Relaxed structures from a DFT study of an O vacancy in amorphous In-Ga-Zn oxide (In:Ga:Zn = 2:1:2)

They can include metastable forms and reference structures, such as a clean host or a free molecule. Learned potentials proposed many of the starting structures, and made any amorphous part.

A periodic cell (Ga14In28O90Zn28, charge +2), relaxed in r2SCAN:
160
Lattice="12.618 0 0 0 12.618 0 0 0 12.618" pbc="T T T"
O 4.317 10.394 0.047
O 8.592 6.663 0.089
In 1.499 9.265 0.128
Zn 5.716 4.194 0.172
Ga 6.844 7.152 0.416
O 4.168 3.078 0.718
O 11.295 5.982 0.736
In 10.63 8.011 0.72
O 7.572 3.636 0.806
O 9.439 9.939 0.774
In 9.51 4.768 0.892
O 2.967 7.912 0.873
O 12.331 0.12 1.055
Zn 12.267 2.277 1.101
O 5.564 5.924 1.113
Zn 5.122 1.468 1.217
O 12.244 9.408 1.24
O 6.502 8.645 1.449
O 1.302 5.237 1.487
O 6.963 11.524 1.543
Ga 8.1 0.405 1.593
O 1.573 2.205 1.643
In 10.934 11.28 1.642
Ga 7.817 9.899 1.728
Zn 2.684 3.782 1.839
In 4.228 9.389 1.854
O 2.158 10.505 1.893
In 1.941 0.136 2.059
O 11.046 3.415 2.09
O 6.8 1.516 2.317
Zn 2.417 6.644 2.345
Zn 12.201 5.09 2.362
O 9.61 0.038 2.538
O 4.197 0.559 2.743
Ga 7.501 3.284 2.69
O 8.686 4.978 2.844
O 10.296 7.7 2.757
Zn 5.759 11.936 3.114
O 3.394 4.956 3.216
Zn 5.311 5.588 3.16
In 0.781 9.497 3.167
O 4.022 7.726 3.307
O 8.53 9.777 3.404
O 1.121 7.459 3.621
O 11.624 10.661 3.628
Ga 9.626 6.281 3.705
O 4.925 10.229 3.695
O 6.041 3.748 3.783
Zn 4.842 2.052 3.931
Zn 10.424 3.43 3.998
O 1.238 0.278 4.077
O 8.617 2.547 4.114
O 11.252 5.409 4.072
Zn 8.943 0.575 4.29
O 6.322 6.757 4.34
In 10.312 9.08 4.32
Ga 5.429 8.432 4.421
O 7.277 12.051 4.53
Ga 2.838 4.38 4.891
Zn 2.901 7.451 4.955
O 1.527 10.167 4.993
Ga 7.85 10.365 4.993
In 12.139 12.203 5.054
O 3.338 2.63 5.169
O 1.043 4.462 5.192
In 0.063 6.461 5.272
O 9.217 7.227 5.26
Zn 2.104 1.119 5.582
O 5.788 1.616 5.642
O 6.811 9.036 5.607
O 10.237 0.309 5.673
In 7.239 3.195 5.677
In 3.402 10.491 5.697
Ga 7.495 6.785 5.769
O 11.624 8.336 5.832
O 3.61 5.692 5.932
O 4.23 8.571 5.922
O 10.787 3.314 5.97
O 9.414 10.088 5.985
O 8.179 5.003 6.206
Zn 6.343 12.477 6.189
O 1.57 7.463 6.395
O 0.351 1.233 6.597
In 0.125 3.46 6.779
In 0.661 9.34 6.84
O 4.986 11.209 6.755
O 12.124 11.165 6.941
Zn 10.027 1.844 7.029
Zn 5.176 5.61 7.031
In 4.482 2.428 7.127
In 10.049 5.095 7.091
O 12.11 5.555 7.188
Zn 5.639 9.081 7.206
O 6.489 7.014 7.297
Zn 9.622 11.602 7.263
O 3.058 0.82 7.382
O 8.123 2.136 7.396
O 5.994 3.905 7.432
In 10.224 8.658 7.513
Zn 2.651 6.392 7.577
O 2.34 10.287 7.633
O 7.596 11.952 7.582
Ga 12.399 0.053 7.981
O 2.988 3.599 8.099
Zn 4.35 12.176 8.3
O 10.612 0.406 8.41
O 10.127 6.792 8.442
Ga 7.446 0.921 8.674
O 5.525 1.142 8.701
O 9.881 3.777 8.726
O 12.216 8.535 8.664
O 0.177 2.921 8.786
In 7.738 3.929 8.816
O 4.284 6.229 8.805
Ga 12.199 6.577 8.807
O 9.468 10.071 8.781
In 1.956 1.86 8.932
O 1.448 6.337 9.077
O 6.09 9.14 9.059
Zn 7.609 10.53 9.101
In 6.166 7 9.445
O 0.953 12.595 9.432
In 2.216 10.571 9.619
O 7.769 5.771 9.792
In 3.536 4.555 9.909
O 8.292 12.505 9.986
O 7.398 2.36 10.136
O 4.077 11.428 10.058
Ga 10.091 0.079 10.24
In 11.389 3.341 10.33
O 11.69 5.593 10.355
Zn 11.753 9.397 10.404
Ga 2.12 7.294 10.481
O 3.114 8.801 10.459
In 5.291 2.105 10.612
O 3.121 2.424 10.586
In 9.625 6.253 10.617
O 5.387 4.183 10.841
O 11.235 1.298 11.014
In 5.179 9.598 10.958
O 0.789 10.421 11.142
O 10.828 11.186 11.057
O 10.315 8.272 11.223
O 7.266 10.34 11.175
Zn 9.195 9.944 11.336
O 2.755 5.768 11.439
O 5.703 7.512 11.508
O 9.703 4.037 11.55
O 0.683 7.614 11.629
In 0.116 12.439 11.58
Zn 7.164 12.203 11.718
Zn 8.414 2.565 11.829
Zn 3.832 12.12 11.94
O 0.331 3.357 11.961
O 5.475 0.624 12.055
In 0.432 5.509 12.152
Zn 2.171 2.31 12.304
O 2.138 0.259 12.403
O 8.526 0.772 12.495
Zn 4.123 6.659 12.519

A periodic cell (Ga14In28O90Zn28, charge +2), relaxed in HSE06:
160
Lattice="12.618 0 0 0 12.618 0 0 0 12.618" pbc="T T T"
O 4.351 10.38 0.04
O 8.589 6.637 0.066
In 1.464 9.25 0.14
Zn 5.707 4.189 0.189
Ga 6.85 7.143 0.396
O 4.16 3.071 0.734
O 11.288 5.988 0.737
In 10.643 8.011 0.718
O 7.576 3.643 0.821
O 9.461 9.943 0.782
In 9.51 4.772 0.892
O 2.957 7.923 0.866
O 12.33 0.093 1.042
Zn 12.274 2.295 1.094
O 5.557 5.932 1.097
Zn 5.13 1.462 1.223
O 12.245 9.393 1.257
O 6.538 8.633 1.419
O 1.3 5.244 1.484
O 6.992 11.523 1.525
Ga 8.117 0.402 1.58
O 1.571 2.192 1.642
Ga 7.827 9.895 1.724
In 10.945 11.271 1.66
In 4.22 9.381 1.836
Zn 2.673 3.783 1.85
O 2.146 10.502 1.891
In 1.917 0.13 2.056
O 11.055 3.423 2.094
O 6.824 1.511 2.307
Zn 12.194 5.098 2.36
Zn 2.405 6.653 2.353
O 9.623 0.034 2.527
Ga 7.506 3.275 2.697
O 10.287 7.706 2.747
O 4.214 0.562 2.752
O 8.722 4.965 2.85
Zn 5.773 11.924 3.092
O 3.379 4.949 3.237
Zn 5.299 5.588 3.159
In 0.799 9.498 3.181
O 3.997 7.727 3.303
O 8.549 9.79 3.394
O 1.107 7.466 3.632
O 4.994 10.19 3.614
O 11.64 10.648 3.632
Ga 9.635 6.289 3.703
O 6.052 3.745 3.784
Zn 4.848 2.048 3.951
Zn 10.404 3.455 3.996
O 1.228 0.27 4.076
O 8.612 2.544 4.127
O 11.261 5.427 4.079
Zn 8.938 0.566 4.274
O 6.3 6.77 4.331
In 10.313 9.077 4.311
Ga 5.419 8.45 4.397
O 7.276 12.042 4.535
Ga 2.834 4.385 4.914
Zn 2.901 7.454 4.965
O 1.535 10.154 5.011
Ga 7.855 10.357 4.978
In 12.141 12.197 5.049
O 3.342 2.639 5.186
O 1.046 4.468 5.237
O 9.195 7.244 5.234
In 0.06 6.461 5.285
O 10.247 0.293 5.647
Zn 2.085 1.152 5.58
O 6.807 9.041 5.59
O 5.796 1.63 5.664
In 7.246 3.2 5.688
Ga 7.483 6.785 5.745
O 11.608 8.33 5.829
In 3.354 10.475 5.805
O 4.232 8.59 5.91
O 10.775 3.323 5.984
O 3.605 5.695 5.95
O 9.415 10.077 5.971
O 8.189 5.011 6.17
Zn 6.336 12.471 6.185
O 1.558 7.468 6.396
O 0.345 1.256 6.601
In 0.095 3.471 6.794
In 0.626 9.328 6.844
O 4.958 11.228 6.762
O 12.149 11.179 6.923
Zn 10.025 1.812 6.985
Zn 5.177 5.601 7.047
In 4.488 2.428 7.139
In 10.026 5.086 7.114
O 12.08 5.563 7.19
Zn 5.663 9.055 7.192
O 6.493 7.012 7.284
Zn 9.623 11.587 7.258
O 3.05 0.841 7.399
O 8.139 2.148 7.404
O 6.012 3.902 7.438
In 10.201 8.639 7.493
Zn 2.639 6.388 7.586
O 7.594 11.96 7.582
O 2.291 10.253 7.674
Ga 12.415 0.057 7.973
O 3.024 3.599 8.128
Zn 4.346 12.199 8.317
O 10.627 0.4 8.39
O 10.104 6.795 8.436
Ga 7.455 0.927 8.668
O 5.534 1.148 8.705
O 12.183 8.534 8.652
O 0.186 2.946 8.791
O 9.86 3.818 8.765
In 7.73 3.924 8.842
O 4.298 6.223 8.812
Ga 12.18 6.582 8.808
O 9.473 10.061 8.75
In 1.954 1.879 8.938
O 1.428 6.368 9.073
O 6.091 9.132 9.055
Zn 7.624 10.536 9.099
In 6.172 7.008 9.432
O 0.956 12.606 9.431
In 2.218 10.554 9.649
O 7.761 5.777 9.783
In 3.568 4.551 9.921
O 8.312 12.523 9.974
O 7.391 2.359 10.141
O 4.067 11.417 10.059
Ga 10.107 0.087 10.216
In 11.392 3.349 10.338
O 11.674 5.603 10.357
Zn 11.706 9.424 10.366
Ga 2.116 7.287 10.487
O 3.116 8.789 10.46
In 5.289 2.091 10.609
O 3.126 2.414 10.585
In 9.616 6.248 10.616
O 5.39 4.151 10.856
In 5.188 9.592 10.949
O 11.259 1.296 10.99
O 10.828 11.193 11.031
O 0.785 10.412 11.149
O 10.305 8.27 11.234
O 7.271 10.354 11.15
O 2.771 5.765 11.421
Zn 9.196 9.954 11.363
O 5.714 7.516 11.49
O 9.714 4.033 11.567
O 0.695 7.589 11.649
In 0.119 12.433 11.575
Zn 7.173 12.214 11.71
Zn 8.409 2.573 11.835
Zn 3.837 12.101 11.947
O 0.327 3.374 11.96
O 5.471 0.626 12.05
In 0.418 5.508 12.16
Zn 2.2 2.294 12.313
O 2.138 0.244 12.414
O 8.533 0.778 12.489
Zn 4.124 6.684 12.503

A periodic cell (Ga14In28O90Zn28, charge +2), relaxed in r2SCAN:
160
Lattice="12.618 0 0 0 12.618 0 0 0 12.618" pbc="T T T"
O 4.24 10.36 0.027
O 8.589 6.67 0.103
In 1.559 9.299 0.134
Zn 5.71 4.187 0.174
Ga 6.837 7.154 0.415
O 4.167 3.067 0.713
O 11.299 5.986 0.726
In 10.592 8.005 0.735
O 7.568 3.637 0.804
O 9.429 9.912 0.753
In 9.509 4.769 0.891
O 2.963 7.896 0.871
O 12.33 0.115 1.061
Zn 12.256 2.266 1.088
O 5.559 5.92 1.112
Zn 5.112 1.454 1.212
O 12.257 9.39 1.211
O 6.486 8.649 1.446
O 1.3 5.239 1.471
O 6.957 11.513 1.532
Ga 8.093 0.398 1.578
O 1.565 2.196 1.637
In 10.925 11.259 1.602
Ga 7.82 9.892 1.72
Zn 2.677 3.773 1.82
In 4.24 9.373 1.856
O 2.159 10.499 1.914
In 1.919 0.126 2.053
O 11.04 3.413 2.077
O 6.794 1.505 2.308
Zn 12.199 5.085 2.349
Zn 2.415 6.633 2.347
O 9.603 0.015 2.517
O 4.193 0.546 2.74
Ga 7.496 3.271 2.684
O 8.688 4.965 2.843
O 10.314 7.692 2.775
Zn 5.759 11.928 3.11
O 3.388 4.941 3.205
Zn 5.307 5.573 3.16
In 0.758 9.476 3.152
O 4.015 7.714 3.304
O 8.523 9.758 3.407
O 1.113 7.442 3.62
O 11.605 10.641 3.614
Ga 9.623 6.27 3.705
O 4.925 10.219 3.693
O 6.037 3.735 3.778
Zn 4.836 2.036 3.927
Zn 10.412 3.422 3.985
O 1.231 0.26 4.077
O 8.612 2.528 4.106
O 11.249 5.391 4.066
Zn 8.946 0.553 4.272
O 6.314 6.746 4.337
In 10.302 9.068 4.347
Ga 5.422 8.419 4.419
O 7.276 12.036 4.526
Ga 2.831 4.36 4.877
Zn 2.893 7.438 4.953
O 1.51 10.142 4.985
Ga 7.845 10.35 4.998
In 12.137 12.165 5.054
O 3.33 2.612 5.163
O 1.038 4.444 5.184
In 0.053 6.447 5.264
O 9.208 7.211 5.253
Zn 2.094 1.1 5.582
O 5.785 1.609 5.64
O 6.803 9.02 5.607
O 10.231 0.279 5.664
In 7.237 3.184 5.672
In 3.39 10.486 5.676
Ga 7.486 6.786 5.768
O 3.612 5.669 5.918
O 11.615 8.322 5.856
O 4.216 8.565 5.913
O 10.769 3.296 5.963
O 9.397 10.071 6.019
O 8.165 4.996 6.204
Zn 6.338 12.468 6.18
O 1.565 7.431 6.394
O 0.333 1.202 6.596
O 4.974 11.204 6.738
In 0.111 3.429 6.758
In 0.668 9.314 6.839
O 12.109 11.132 6.948
Zn 10.021 1.808 7.003
Zn 5.171 5.6 7.031
In 4.472 2.422 7.123
In 10.036 5.089 7.079
O 12.104 5.523 7.169
Zn 5.618 9.07 7.2
O 6.476 7.006 7.297
Zn 9.601 11.594 7.283
O 3.049 0.814 7.379
O 8.128 2.133 7.394
O 5.988 3.894 7.427
Zn 2.634 6.315 7.556
In 10.25 8.676 7.576
O 2.336 10.287 7.618
O 7.582 11.947 7.584
Ga 12.38 0.024 7.986
O 2.978 3.596 8.091
Zn 4.351 12.172 8.287
O 10.597 0.39 8.42
O 10.131 6.779 8.441
Ga 7.438 0.926 8.671
O 5.518 1.141 8.697
O 9.865 3.813 8.742
O 12.251 8.478 8.668
O 0.168 2.917 8.771
In 7.726 3.935 8.808
O 4.272 6.213 8.809
Ga 12.208 6.527 8.78
O 9.433 10.058 8.844
In 1.941 1.851 8.924
O 1.456 6.282 9.073
O 6.067 9.134 9.05
Zn 7.569 10.534 9.097
In 6.149 6.999 9.444
O 0.943 12.583 9.431
In 2.214 10.582 9.604
O 7.751 5.773 9.797
In 3.518 4.54 9.912
O 8.28 12.515 9.98
O 7.385 2.37 10.132
O 4.076 11.434 10.05
Ga 10.072 0.104 10.275
In 11.389 3.348 10.322
O 11.705 5.586 10.354
Ga 2.149 7.285 10.437
O 3.125 8.798 10.416
In 5.282 2.096 10.614
O 3.109 2.411 10.58
In 9.623 6.223 10.603
Zn 11.978 9.079 10.553
O 5.368 4.176 10.846
O 11.234 1.333 11.012
In 5.179 9.601 10.954
O 0.799 10.405 11.138
O 10.809 11.258 11.149
O 10.338 8.231 11.223
Zn 9.271 9.946 11.224
O 7.271 10.326 11.165
O 2.736 5.774 11.441
O 9.694 4.055 11.546
O 5.692 7.512 11.509
O 0.688 7.663 11.565
In 0.081 12.415 11.572
Zn 7.17 12.186 11.709
Zn 8.401 2.577 11.822
Zn 3.819 12.119 11.931
O 0.335 3.364 11.955
O 5.469 0.606 12.051
In 0.436 5.518 12.139
Zn 2.143 2.292 12.291
O 2.118 0.242 12.394
O 8.513 0.783 12.484
Zn 4.121 6.648 12.517

A periodic cell (Ga14In28O90Zn28, charge +2), relaxed in HSE06:
160
Lattice="12.618 0 0 0 12.618 0 0 0 12.618" pbc="T T T"
O 4.349 10.37 0.036
O 8.583 6.625 0.061
In 1.457 9.237 0.135
Zn 5.702 4.178 0.185
Ga 6.844 7.131 0.395
O 4.153 3.06 0.73
O 11.283 5.976 0.733
In 10.639 8 0.714
O 7.569 3.631 0.818
O 9.454 9.931 0.782
In 9.504 4.762 0.887
O 2.952 7.914 0.862
O 12.325 0.081 1.038
Zn 12.269 2.284 1.089
O 5.552 5.92 1.094
Zn 5.124 1.451 1.22
O 12.24 9.382 1.254
O 6.53 8.622 1.417
O 1.296 5.232 1.481
O 6.985 11.51 1.524
Ga 8.11 0.389 1.577
O 1.566 2.18 1.638
Ga 7.82 9.881 1.722
In 10.939 11.26 1.657
Zn 2.667 3.772 1.848
In 4.215 9.371 1.832
O 2.141 10.492 1.887
In 1.911 0.118 2.052
O 11.05 3.412 2.09
O 6.818 1.5 2.304
Zn 2.4 6.643 2.348
Zn 12.189 5.088 2.356
O 9.617 0.022 2.523
O 4.208 0.551 2.749
Ga 7.502 3.264 2.693
O 10.282 7.694 2.742
O 8.718 4.953 2.846
Zn 5.767 11.912 3.09
O 3.375 4.938 3.234
Zn 5.295 5.576 3.155
In 0.794 9.488 3.178
O 3.993 7.716 3.3
O 8.543 9.78 3.392
O 1.103 7.456 3.628
O 4.985 10.18 3.614
O 11.635 10.637 3.628
Ga 9.63 6.276 3.7
O 6.048 3.733 3.781
Zn 4.845 2.037 3.947
Zn 10.401 3.443 3.993
O 1.219 0.263 4.07
O 8.608 2.532 4.123
O 11.257 5.415 4.076
Zn 8.933 0.554 4.27
O 6.297 6.759 4.327
In 10.308 9.065 4.305
Ga 5.414 8.438 4.394
O 7.271 12.031 4.532
Ga 2.83 4.372 4.911
Zn 2.898 7.438 4.96
O 1.528 10.149 5.007
Ga 7.849 10.345 4.976
In 12.136 12.184 5.046
O 3.338 2.627 5.182
O 1.043 4.456 5.234
O 9.191 7.233 5.231
In 0.056 6.45 5.281
O 10.242 0.281 5.644
Zn 2.081 1.14 5.575
O 6.801 9.03 5.586
O 5.792 1.618 5.661
In 7.242 3.188 5.684
Ga 7.479 6.772 5.741
O 11.605 8.319 5.822
In 3.351 10.46 5.799
O 3.602 5.682 5.948
O 4.227 8.576 5.907
O 10.771 3.311 5.981
O 9.411 10.065 5.966
O 8.186 4.999 6.165
Zn 6.331 12.459 6.183
O 1.554 7.457 6.391
O 0.342 1.244 6.598
In 0.091 3.461 6.791
In 0.622 9.316 6.839
O 4.952 11.217 6.757
O 12.145 11.168 6.92
Zn 10.021 1.8 6.982
Zn 5.172 5.589 7.045
In 4.484 2.417 7.136
In 10.021 5.074 7.111
O 12.075 5.552 7.186
Zn 5.658 9.042 7.189
O 6.49 7 7.281
Zn 9.621 11.574 7.254
O 3.046 0.83 7.396
O 8.135 2.135 7.401
O 6.008 3.889 7.435
In 10.195 8.625 7.484
Zn 2.635 6.378 7.583
O 7.59 11.947 7.578
O 2.287 10.242 7.669
Ga 12.412 0.046 7.97
O 3.02 3.588 8.125
Zn 4.34 12.188 8.313
O 10.623 0.389 8.386
O 10.098 6.784 8.432
O 12.178 8.523 8.646
Ga 7.451 0.915 8.664
O 5.529 1.135 8.701
O 9.473 10.05 8.743
O 0.181 2.935 8.788
O 9.856 3.804 8.761
In 7.727 3.912 8.839
O 4.294 6.211 8.809
Ga 12.175 6.571 8.805
In 1.949 1.868 8.935
O 1.423 6.356 9.07
O 6.088 9.12 9.051
Zn 7.622 10.524 9.096
In 6.168 6.996 9.43
O 0.952 12.594 9.428
In 2.214 10.541 9.645
O 7.757 5.764 9.78
In 3.563 4.54 9.918
O 8.308 12.511 9.97
O 7.386 2.346 10.137
O 4.062 11.405 10.055
Ga 10.104 0.076 10.211
In 11.387 3.338 10.335
O 11.668 5.592 10.353
Zn 11.693 9.419 10.355
Ga 2.11 7.275 10.484
O 3.111 8.777 10.456
In 5.284 2.08 10.605
O 3.122 2.402 10.581
In 9.611 6.239 10.613
O 5.385 4.139 10.852
In 5.184 9.58 10.945
O 11.255 1.282 10.986
O 10.822 11.18 11.026
O 7.266 10.344 11.146
O 0.78 10.401 11.144
O 10.299 8.26 11.231
O 2.766 5.753 11.418
Zn 9.188 9.941 11.367
O 5.709 7.505 11.487
O 9.709 4.019 11.564
O 0.691 7.575 11.648
In 0.115 12.42 11.571
Zn 7.168 12.204 11.705
Zn 8.403 2.561 11.833
Zn 3.832 12.089 11.943
O 5.465 0.615 12.047
O 0.322 3.362 11.957
In 0.413 5.496 12.157
Zn 2.197 2.284 12.31
O 2.133 0.233 12.41
O 8.527 0.766 12.487
Zn 4.119 6.674 12.5

A periodic cell (Ga14In28O90Zn28, charge +2), relaxed in r2SCAN:
160
Lattice="12.618 0 0 0 12.618 0 0 0 12.618" pbc="T T T"
O 4.348 10.424 0.009
Zn 5.733 4.242 0.14
O 8.651 6.705 0.107
In 1.618 9.338 0.068
Ga 6.9 7.194 0.404
O 4.218 3.102 0.674
O 11.388 6.012 0.716
In 10.632 8.002 0.728
O 7.614 3.726 0.772
O 3.02 7.945 0.839
O 9.444 9.822 0.76
In 9.595 4.823 0.888
O 12.439 0.168 1.04
Zn 12.334 2.304 1.053
O 5.615 5.96 1.095
O 12.322 9.396 1.142
Zn 5.167 1.504 1.196
O 1.378 5.269 1.447
In 10.996 11.256 1.407
O 7.056 11.552 1.437
Ga 8.192 0.432 1.5
O 6.524 8.674 1.456
O 1.647 2.232 1.6
Ga 7.873 9.9 1.731
Zn 2.747 3.805 1.807
In 4.296 9.414 1.826
O 2.212 10.535 1.85
In 1.926 0.151 2.001
O 11.117 3.443 2.052
O 6.913 1.55 2.197
Zn 12.283 5.116 2.339
Zn 2.486 6.671 2.32
O 9.701 0.022 2.39
O 4.31 0.586 2.725
Ga 7.571 3.31 2.651
O 8.764 4.994 2.837
O 10.387 7.723 2.783
Zn 5.376 5.611 3.143
In 0.81 9.505 3.095
Zn 5.858 11.968 3.078
O 3.463 4.975 3.184
O 4.081 7.755 3.276
O 8.571 9.803 3.425
O 11.671 10.665 3.532
O 1.174 7.477 3.579
O 5.018 10.259 3.648
O 6.108 3.754 3.741
Ga 9.695 6.304 3.706
Zn 4.895 2.071 3.914
O 1.327 0.281 4.048
Zn 10.483 3.443 3.956
O 11.32 5.416 4.047
O 8.681 2.544 4.057
Zn 9.05 0.558 4.161
O 6.389 6.789 4.309
In 10.371 9.133 4.329
Ga 5.504 8.468 4.383
O 7.359 12.081 4.498
Ga 2.901 4.396 4.857
Zn 2.964 7.489 4.92
O 1.593 10.167 4.931
Ga 7.925 10.404 5.028
In 12.223 12.172 4.991
O 3.404 2.649 5.146
O 1.108 4.483 5.15
In 0.122 6.49 5.227
O 9.282 7.233 5.264
O 10.344 0.318 5.52
Zn 2.17 1.133 5.557
O 5.86 1.635 5.614
In 7.318 3.196 5.637
O 6.878 9.057 5.598
In 3.463 10.535 5.646
Ga 7.549 6.822 5.752
O 11.682 8.366 5.827
O 10.815 3.334 5.936
O 3.686 5.711 5.888
O 4.292 8.614 5.873
O 9.478 10.129 6.055
O 8.211 5.019 6.191
Zn 6.441 12.511 6.175
O 1.635 7.468 6.355
O 0.444 1.268 6.58
In 0.166 3.456 6.716
O 5.059 11.244 6.703
In 0.742 9.359 6.791
Zn 10.099 1.784 6.906
O 12.206 11.182 6.914
In 10.098 5.132 7.034
Zn 5.234 5.633 7.012
In 4.55 2.439 7.101
O 12.17 5.55 7.124
Zn 5.68 9.114 7.175
O 6.538 7.036 7.278
O 3.135 0.834 7.36
O 8.211 2.17 7.37
O 6.044 3.925 7.396
Zn 9.71 11.633 7.377
Zn 2.703 6.349 7.513
In 10.329 8.718 7.572
O 2.422 10.296 7.592
O 7.676 11.969 7.586
Ga 12.378 0.104 7.957
O 3.053 3.625 8.054
O 10.63 0.495 8.319
Zn 4.436 12.193 8.265
O 10.2 6.817 8.405
O 12.343 8.477 8.618
Ga 7.567 0.95 8.67
O 5.622 1.153 8.666
O 0.234 2.978 8.747
In 7.781 3.982 8.74
Ga 12.292 6.53 8.731
O 9.909 3.961 8.768
O 4.33 6.264 8.8
In 1.994 1.882 8.87
O 9.536 10.057 8.931
O 1.542 6.295 9.037
O 6.127 9.174 9.026
Zn 7.657 10.566 9.115
O 0.971 0.013 9.401
In 6.217 7.04 9.424
In 2.225 10.648 9.564
O 7.793 5.796 9.79
In 3.585 4.563 9.875
O 4.11 11.462 10.02
O 8.302 12.501 10.022
O 7.464 2.416 10.089
In 11.443 3.382 10.277
O 11.795 5.617 10.321
Ga 2.249 7.298 10.393
O 3.137 8.868 10.443
O 3.176 2.432 10.53
In 9.695 6.215 10.537
Zn 12.104 8.918 10.53
In 5.345 2.114 10.556
O 5.434 4.188 10.811
In 5.215 9.619 10.92
Ga 9.817 0.294 10.976
O 11.27 1.395 11.036
O 0.759 10.426 11.068
O 10.421 8.223 11.197
Zn 9.359 9.925 11.198
O 7.327 10.303 11.168
O 2.819 5.797 11.412
O 9.774 4.119 11.54
O 5.747 7.544 11.493
O 0.783 7.661 11.528
In 0.128 12.473 11.517
O 10.715 11.428 11.649
Zn 7.081 12.121 11.743
Zn 8.343 2.78 11.785
O 0.41 3.388 11.918
Zn 3.862 12.152 11.896
O 5.516 0.652 12.03
In 0.513 5.531 12.113
O 2.167 0.274 12.33
Zn 2.22 2.33 12.251
O 8.594 0.892 12.38
Zn 4.18 6.689 12.505

A periodic cell (Ga14In28O90Zn28, charge +2), relaxed in HSE06:
160
Lattice="12.618 0 0 0 12.618 0 0 0 12.618" pbc="T T T"
O 4.381 10.413 0.003
O 8.648 6.69 0.091
In 1.577 9.321 0.085
Zn 5.723 4.236 0.16
Ga 6.9 7.184 0.387
O 4.212 3.091 0.691
O 11.381 6.02 0.709
In 10.624 7.997 0.725
O 7.618 3.74 0.782
O 3.008 7.956 0.829
O 9.451 9.817 0.76
In 9.592 4.833 0.885
O 12.427 0.146 1.021
Zn 12.335 2.335 1.035
O 5.603 5.967 1.08
Zn 5.183 1.499 1.212
O 12.31 9.383 1.151
O 1.375 5.276 1.436
O 6.548 8.664 1.425
In 10.999 11.237 1.405
O 7.088 11.556 1.412
Ga 8.216 0.431 1.489
O 1.638 2.217 1.594
Ga 7.875 9.895 1.726
Zn 2.736 3.802 1.813
In 4.301 9.4 1.803
O 2.186 10.535 1.841
In 1.85 0.137 1.982
O 11.12 3.457 2.052
O 6.955 1.56 2.183
Zn 12.272 5.132 2.331
Zn 2.476 6.678 2.326
O 9.717 0.007 2.376
Ga 7.584 3.313 2.659
O 4.366 0.598 2.756
O 8.79 4.991 2.835
O 10.379 7.724 2.773
Zn 5.364 5.612 3.144
In 0.825 9.502 3.111
Zn 5.881 11.958 3.068
O 3.447 4.967 3.2
O 4.058 7.76 3.271
O 8.587 9.818 3.413
O 11.687 10.644 3.531
O 1.157 7.482 3.583
O 5.099 10.218 3.562
O 6.125 3.759 3.745
Ga 9.703 6.31 3.708
Zn 4.916 2.076 3.942
O 1.308 0.275 4.041
Zn 10.475 3.463 3.961
Zn 9.051 0.558 4.143
O 8.683 2.55 4.071
O 11.328 5.431 4.053
O 6.37 6.807 4.3
In 10.37 9.127 4.318
Ga 5.499 8.49 4.36
O 7.368 12.077 4.509
Ga 2.9 4.402 4.878
Zn 2.965 7.499 4.926
O 1.609 10.15 4.947
Ga 7.938 10.399 5.017
In 12.215 12.162 4.972
O 3.413 2.659 5.164
O 1.115 4.489 5.196
In 0.121 6.487 5.237
O 9.26 7.26 5.235
O 10.374 0.341 5.472
Zn 2.154 1.166 5.544
O 5.878 1.654 5.645
O 6.879 9.067 5.583
In 7.333 3.203 5.652
Ga 7.54 6.826 5.728
O 11.666 8.358 5.823
In 3.417 10.521 5.761
O 3.687 5.715 5.902
O 4.297 8.636 5.859
O 10.811 3.345 5.956
O 9.489 10.13 6.044
O 8.228 5.032 6.147
Zn 6.436 12.507 6.175
O 1.625 7.473 6.351
O 0.463 1.304 6.6
In 0.145 3.469 6.735
O 5.034 11.262 6.713
In 0.707 9.345 6.791
Zn 10.1 1.757 6.874
O 12.24 11.198 6.881
Zn 5.238 5.624 7.026
In 4.559 2.443 7.114
In 10.078 5.115 7.06
O 12.141 5.558 7.125
Zn 5.706 9.086 7.162
O 6.544 7.036 7.266
O 3.136 0.852 7.375
O 8.226 2.18 7.387
O 6.066 3.924 7.405
Zn 9.701 11.601 7.423
Zn 2.698 6.353 7.516
In 10.304 8.692 7.552
O 2.372 10.258 7.633
O 7.665 11.976 7.599
Ga 12.398 0.104 7.938
O 3.085 3.623 8.08
O 10.65 0.481 8.285
Zn 4.439 12.22 8.285
O 10.174 6.813 8.398
O 12.307 8.472 8.608
Ga 7.575 0.955 8.676
O 5.63 1.165 8.678
Ga 12.28 6.531 8.728
O 0.246 3.005 8.76
In 7.772 3.97 8.772
O 9.891 3.987 8.803
O 4.344 6.254 8.804
In 1.991 1.895 8.868
O 9.527 10.04 8.896
O 1.529 6.325 9.027
O 6.119 9.16 9.024
Zn 7.654 10.566 9.119
O 0.972 0.015 9.398
In 6.221 7.042 9.413
In 2.228 10.64 9.591
O 7.785 5.798 9.782
In 3.607 4.56 9.885
O 4.1 11.454 10.023
O 8.322 12.512 10.02
O 7.455 2.414 10.106
In 11.448 3.386 10.285
O 11.786 5.623 10.318
Ga 2.241 7.299 10.393
O 3.14 8.859 10.436
O 3.175 2.423 10.527
In 9.689 6.2 10.527
Zn 12.092 8.906 10.522
In 5.339 2.103 10.563
O 5.428 4.16 10.828
In 5.215 9.609 10.912
Ga 9.825 0.296 10.986
O 11.282 1.389 11.015
O 7.322 10.312 11.146
O 0.76 10.417 11.076
O 10.409 8.214 11.2
Zn 9.352 9.921 11.216
O 2.821 5.798 11.393
O 5.753 7.544 11.476
O 0.778 7.655 11.528
In 0.125 12.464 11.505
O 9.782 4.12 11.551
O 10.716 11.427 11.645
Zn 8.342 2.788 11.799
Zn 7.086 12.122 11.754
O 0.4 3.404 11.917
Zn 3.863 12.135 11.908
O 5.51 0.652 12.03
In 0.5 5.534 12.114
O 2.157 0.257 12.334
Zn 2.239 2.311 12.255
O 8.611 0.898 12.376
Zn 4.176 6.71 12.486
